Relaxed structures from a DFT study of Ge on Si's site next to O on N's site in Si3N4 (P63/m)

They can include metastable forms, forms that only their symmetry keeps from distorting, and reference structures, such as a clean host or a free molecule. Many lattices were held, and may come from another functional. Learned potentials proposed many of the starting structures, and made any amorphous part.

A supercell with the defect (1 Ge, 47 N, 1 O and 35 Si atoms, charge -1), relaxed in r2SCAN:
84
Lattice="3.8027 -6.5865 -5.8122 3.8027 6.5865 -5.8122 7.6055 0 5.8122" pbc="T T T"
N 6.216 -2.063 -9.421
N 9.989 -0.206 -9.448
Si 5.418 -1.492 -7.997
Si 10.026 -1.148 -7.99
N 5.271 0.228 -8.01
Si 7.395 2.683 -8.006
Si 5.205 1.162 -6.561
Si 7.813 -2.673 -6.535
N 6.236 -1.957 -6.533
N 10.003 -0.188 -6.54
Si 9.812 1.533 -6.541
N 6.591 2.198 -6.545
N 5.2 -4.573 -5.072
Si 3.611 -3.826 -5.094
N 8.619 -2.175 -5.083
N 11.373 -2.221 -5.081
N 3.82 -2.123 -5.053
Si 12.968 -1.586 -5.056
Si 5.416 -1.49 -5.08
Si 10.024 -1.15 -5.09
N 12.942 0.106 -5.054
N 5.242 0.227 -5.097
N 8.968 1.955 -5.088
Si 7.397 2.681 -5.089
N 4.81 4.408 -5.091
N 7.602 4.396 -5.085
Si 6.218 5.434 -5.09
N 2.794 -4.368 -3.655
Si 12.841 1.127 -3.714
N 11.432 2.155 -3.676
N 10.012 4.503 -3.66
Si 6.025 -5.063 -3.628
N 7.623 -4.408 -3.582
N 10.396 -4.39 -3.604
Si 7.824 -2.691 -3.623
N 6.242 -1.962 -3.627
N 9.979 -0.206 -3.637
Si 5.188 1.156 -3.639
Si 9.826 1.518 -3.643
N 3.809 2.183 -3.643
N 6.586 2.173 -3.638
Si 4.014 3.897 -3.629
N 5.171 -4.62 -2.183
Si 11.211 -3.828 -2.166
N 3.801 -2.185 -2.179
N 8.622 -2.178 -2.172
N 11.425 -2.125 -2.2
Si 5.392 -1.505 -2.179
Si 2.409 -1.153 -2.174
Si 10.016 -1.14 -2.179
N 5.204 0.216 -2.184
N 8.976 1.957 -2.189
Si 7.385 2.652 -2.178
N 4.816 4.416 -2.177
N 7.569 4.363 -2.189
Si 9.167 4.995 -2.211
Ge 10.455 -6.173 -0.727
O 7.443 -4.263 -0.724
N 10.415 -4.227 -0.722
Si 7.803 -2.668 -0.726
N 6.234 -1.913 -0.73
N 2.432 -0.198 -0.725
N 9.979 -0.196 -0.724
Si 5.174 1.145 -0.708
Si 2.203 1.53 -0.722
Si 9.813 1.53 -0.727
N 3.802 2.199 -0.719
N 6.585 2.152 -0.723
N 11.415 2.179 -0.739
Si 11.598 3.898 -0.73
N 9.95 4.459 -0.726
N 8.618 -2.177 0.724
Si 5.397 -1.511 0.731
Si 10.012 -1.138 0.731
N 8.971 1.961 0.73
Si 7.376 2.653 0.739
N 5.222 0.214 0.753
Si 7.818 -2.715 2.167
N 9.971 -0.197 2.189
Si 9.81 1.531 2.187
Si 5.218 1.125 2.265
N 8.609 -2.184 3.631
N 5.328 0.101 3.603
N 8.991 2.005 3.634

A supercell with the defect (1 Ge, 47 N, 1 O and 35 Si atoms, charge -1), relaxed in HSE06:
84
Lattice="3.8027 -6.5865 -5.8122 3.8027 6.5865 -5.8122 7.6055 0 5.8122" pbc="T T T"
N 6.216 -2.066 -9.42
N 9.99 -0.205 -9.448
Si 5.417 -1.493 -7.997
Si 10.027 -1.147 -7.99
N 5.269 0.228 -8.009
Si 7.393 2.685 -8.007
Si 5.204 1.162 -6.561
Si 7.813 -2.675 -6.534
N 6.235 -1.957 -6.534
N 10.001 -0.186 -6.541
Si 9.811 1.536 -6.54
N 6.591 2.197 -6.546
N 5.198 -4.575 -5.07
Si 3.611 -3.825 -5.094
N 8.618 -2.176 -5.082
N 11.372 -2.22 -5.082
N 3.82 -2.122 -5.054
Si 12.969 -1.59 -5.055
Si 5.416 -1.491 -5.081
Si 10.024 -1.149 -5.091
N 12.952 0.103 -5.052
N 5.242 0.227 -5.097
N 8.968 1.957 -5.087
Si 7.396 2.682 -5.089
N 4.811 4.409 -5.088
N 7.601 4.397 -5.086
Si 6.218 5.435 -5.09
N 2.794 -4.368 -3.655
Si 12.842 1.124 -3.713
N 11.433 2.153 -3.677
N 10.013 4.501 -3.662
Si 6.025 -5.061 -3.627
N 7.624 -4.409 -3.58
N 10.396 -4.39 -3.606
Si 7.824 -2.692 -3.622
N 6.242 -1.964 -3.628
N 9.979 -0.204 -3.638
Si 5.187 1.156 -3.638
Si 9.826 1.521 -3.642
N 3.809 2.183 -3.642
N 6.585 2.173 -3.638
Si 4.015 3.896 -3.627
N 5.17 -4.619 -2.182
Si 11.211 -3.827 -2.167
N 3.799 -2.185 -2.18
N 8.621 -2.176 -2.171
N 11.424 -2.124 -2.201
Si 5.391 -1.506 -2.18
Si 2.409 -1.151 -2.176
Si 10.016 -1.138 -2.179
N 5.204 0.216 -2.184
N 8.976 1.96 -2.188
Si 7.383 2.653 -2.178
N 4.816 4.416 -2.175
N 7.569 4.363 -2.19
Si 9.169 4.991 -2.213
Ge 10.456 -6.174 -0.728
O 7.439 -4.259 -0.725
N 10.419 -4.233 -0.722
Si 7.801 -2.666 -0.725
N 6.231 -1.913 -0.731
N 2.433 -0.198 -0.726
N 9.98 -0.193 -0.725
Si 5.171 1.144 -0.707
Si 2.199 1.529 -0.721
Si 9.814 1.535 -0.727
N 3.799 2.198 -0.718
N 6.583 2.153 -0.724
N 11.416 2.182 -0.739
Si 11.6 3.901 -0.729
N 9.951 4.457 -0.726
N 8.617 -2.176 0.724
Si 5.395 -1.512 0.73
Si 10.012 -1.136 0.73
N 8.971 1.964 0.73
Si 7.375 2.654 0.738
N 5.22 0.214 0.753
Si 7.82 -2.717 2.167
N 9.973 -0.195 2.188
Si 9.811 1.534 2.187
Si 5.218 1.123 2.264
N 8.609 -2.183 3.631
N 5.336 0.097 3.6
N 8.99 2.004 3.634

A supercell with the defect (1 Ge, 47 N, 1 O and 35 Si atoms, charge -1), relaxed in PBEsol:
84
Lattice="3.8027 -6.5865 -5.8122 3.8027 6.5865 -5.8122 7.6055 0 5.8122" pbc="T T T"
N 6.58 2.219 -9.465
N 6.219 -2.082 -9.421
N 9.992 -0.193 -9.447
Si 5.421 -1.507 -7.997
Si 10.033 -1.135 -7.989
N 5.269 0.216 -8.013
Si 7.38 2.685 -8.005
Si 5.195 1.149 -6.562
Si 7.826 -2.678 -6.536
N 6.241 -1.97 -6.534
N 10.002 -0.175 -6.541
Si 9.813 1.547 -6.541
N 6.577 2.196 -6.545
N 5.182 -4.566 -5.073
Si 3.588 -3.824 -5.096
N 8.63 -2.173 -5.085
N 11.37 -2.218 -5.082
N 3.817 -2.123 -5.053
Si 12.973 -1.599 -5.057
Si 5.42 -1.507 -5.081
Si 10.03 -1.136 -5.091
N 12.95 0.098 -5.064
N 5.238 0.213 -5.098
N 8.963 1.968 -5.091
Si 7.383 2.682 -5.089
N 4.821 4.415 -5.089
N 7.603 4.396 -5.085
Si 6.228 5.446 -5.089
Si 12.835 1.113 -3.716
N 11.434 2.153 -3.676
N 10.019 4.484 -3.659
Si 6.017 -5.048 -3.629
N 7.622 -4.411 -3.584
N 10.376 -4.387 -3.605
Si 7.839 -2.695 -3.625
N 6.25 -1.977 -3.628
N 2.369 -0.182 -3.623
N 9.98 -0.19 -3.638
Si 5.177 1.141 -3.638
Si 9.82 1.538 -3.643
N 3.806 2.182 -3.643
N 6.571 2.171 -3.639
Si 4.027 3.894 -3.628
N 5.165 -4.607 -2.182
Si 11.186 -3.825 -2.164
N 3.801 -2.185 -2.177
N 8.634 -2.176 -2.174
N 11.421 -2.124 -2.2
Si 5.4 -1.524 -2.179
Si 2.419 -1.14 -2.175
Si 10.022 -1.125 -2.179
N 5.2 0.2 -2.183
N 8.965 1.969 -2.189
Si 7.367 2.655 -2.178
N 4.826 4.419 -2.177
N 7.568 4.365 -2.189
Si 9.174 4.982 -2.211
Ge 10.476 -6.187 -0.728
O 7.47 -4.284 -0.724
N 10.377 -4.231 -0.721
Si 7.826 -2.682 -0.725
N 6.247 -1.932 -0.73
N 2.438 -0.185 -0.724
N 9.981 -0.179 -0.724
Si 5.16 1.13 -0.707
Si 2.189 1.542 -0.722
Si 9.805 1.55 -0.727
N 3.796 2.196 -0.72
N 6.566 2.151 -0.724
N 11.415 2.181 -0.739
Si 11.614 3.9 -0.729
N 9.957 4.445 -0.726
N 8.63 -2.173 0.726
Si 5.405 -1.528 0.73
Si 10.019 -1.123 0.731
N 8.957 1.972 0.73
Si 7.357 2.658 0.739
N 5.219 0.2 0.756
Si 7.835 -2.718 2.169
Si 9.8 1.548 2.187
Si 5.208 1.111 2.267
N 8.621 -2.176 3.632
N 5.335 0.093 3.612
N 8.971 2.011 3.636

A supercell with the defect (1 Ge, 47 N, 1 O and 35 Si atoms, charge -1), relaxed in RPBE:
84
Lattice="3.8027 -6.5865 -5.8122 3.8027 6.5865 -5.8122 7.6055 0 5.8122" pbc="T T T"
N 6.585 2.218 -9.466
N 6.219 -2.078 -9.422
N 9.987 -0.195 -9.448
Si 5.422 -1.504 -7.998
Si 10.03 -1.136 -7.989
N 5.276 0.218 -8.013
Si 7.383 2.684 -8.005
Si 5.199 1.15 -6.562
Si 7.823 -2.676 -6.536
N 6.241 -1.966 -6.534
N 10.001 -0.177 -6.541
Si 9.815 1.544 -6.541
N 6.581 2.194 -6.545
N 5.182 -4.568 -5.073
Si 3.589 -3.823 -5.097
N 8.625 -2.17 -5.085
N 11.369 -2.218 -5.083
N 3.817 -2.12 -5.051
Si 12.971 -1.594 -5.056
Si 5.421 -1.504 -5.081
Si 10.028 -1.137 -5.091
N 12.944 0.102 -5.066
N 5.244 0.215 -5.098
N 8.963 1.962 -5.091
Si 7.386 2.68 -5.089
N 4.817 4.416 -5.09
N 7.603 4.396 -5.086
Si 6.227 5.444 -5.089
Si 12.838 1.114 -3.717
N 11.435 2.152 -3.675
N 10.018 4.488 -3.658
Si 6.017 -5.051 -3.63
N 7.622 -4.412 -3.584
N 10.38 -4.39 -3.604
Si 7.837 -2.694 -3.625
N 6.251 -1.972 -3.628
N 9.975 -0.193 -3.638
Si 5.181 1.143 -3.638
Si 9.82 1.534 -3.642
N 3.807 2.181 -3.643
N 6.576 2.168 -3.639
Si 4.025 3.896 -3.629
N 5.165 -4.612 -2.182
Si 11.188 -3.824 -2.162
N 3.802 -2.186 -2.177
N 8.631 -2.174 -2.174
N 11.421 -2.121 -2.2
Si 5.401 -1.521 -2.179
Si 2.418 -1.141 -2.175
Si 10.019 -1.126 -2.179
N 5.205 0.202 -2.183
N 8.964 1.963 -2.189
Si 7.369 2.654 -2.178
N 4.821 4.423 -2.178
N 7.566 4.364 -2.19
Si 9.171 4.986 -2.212
Ge 10.496 -6.194 -0.728
O 7.475 -4.289 -0.723
N 10.374 -4.225 -0.721
Si 7.824 -2.682 -0.725
N 6.249 -1.928 -0.73
N 2.437 -0.186 -0.724
N 9.976 -0.182 -0.724
Si 5.164 1.131 -0.707
Si 2.191 1.541 -0.722
Si 9.805 1.546 -0.727
N 6.571 2.148 -0.724
N 3.798 2.196 -0.72
N 11.416 2.179 -0.739
Si 11.61 3.899 -0.729
N 9.954 4.444 -0.726
N 8.626 -2.171 0.727
Si 5.406 -1.525 0.73
Si 10.015 -1.124 0.732
N 8.956 1.966 0.73
Si 7.359 2.656 0.739
N 5.225 0.202 0.755
Si 7.832 -2.718 2.17
N 9.969 -0.184 2.19
Si 9.8 1.546 2.188
Si 5.211 1.112 2.267
N 8.617 -2.174 3.632
N 5.328 0.096 3.614
N 8.971 2.009 3.636
